Relaxed surfaces of LaIr2Ge2 (P4/nmm)

Miller indices refer to the conventional cell with roughly a = 4.3 Å, c = 10.1 Å. A slab's termination, or an adsorbate's site, needn't be the most stable one. Unless it was free, the lattice is the bulk crystal's, which may come from another functional.

A (111) slab (16 Ge, 16 Ir and 8 La atoms), relaxed in r2SCAN:
40
Lattice="6.0705 0 0 3.0353 10.5936 0 0 0 27.272" pbc="T T F"
Ge 4.553 3.951 7.937
Ge 3.024 10.507 8.255
La 3.017 1.046 8.634
Ir 6.099 2.319 8.734
Ir 3.04 4.903 9.524
Ir 4.495 9.029 9.522
Ir 7.62 9.045 9.527
La 6.085 6.189 9.869
Ge 3.028 7.231 10.34
Ge 1.489 3.246 10.477
Ge 4.575 3.2 10.596
Ge 6.053 9.737 11.256
La 6.06 0.373 11.447
Ir 3.027 1.61 11.759
Ir 4.532 7.957 12.228
Ir 7.596 7.974 12.232
Ir 6.09 3.915 12.433
La 3.037 5.036 12.794
Ge 6.072 6.275 13.229
Ge 1.481 2.249 13.632
Ge 4.59 2.257 13.64
Ge 3.034 8.824 14.043
La 6.069 10.064 14.478
Ir 6.051 0.591 14.839
Ir 4.574 7.142 15.044
Ir 7.58 7.125 15.04
Ir 3.044 2.896 15.513
La 6.081 4.133 15.826
Ge 3.053 5.363 16.016
Ge 1.495 1.306 16.676
Ge 4.582 1.26 16.795
Ge 6.078 7.869 16.932
La 3.021 8.911 17.403
Ir 7.557 6.055 17.745
Ir 6.065 10.197 17.748
Ir 4.611 6.071 17.75
Ir 6.042 2.186 18.538
La 3.053 3.46 18.638
Ge 6.082 4.592 19.017
Ge 1.517 0.555 19.335
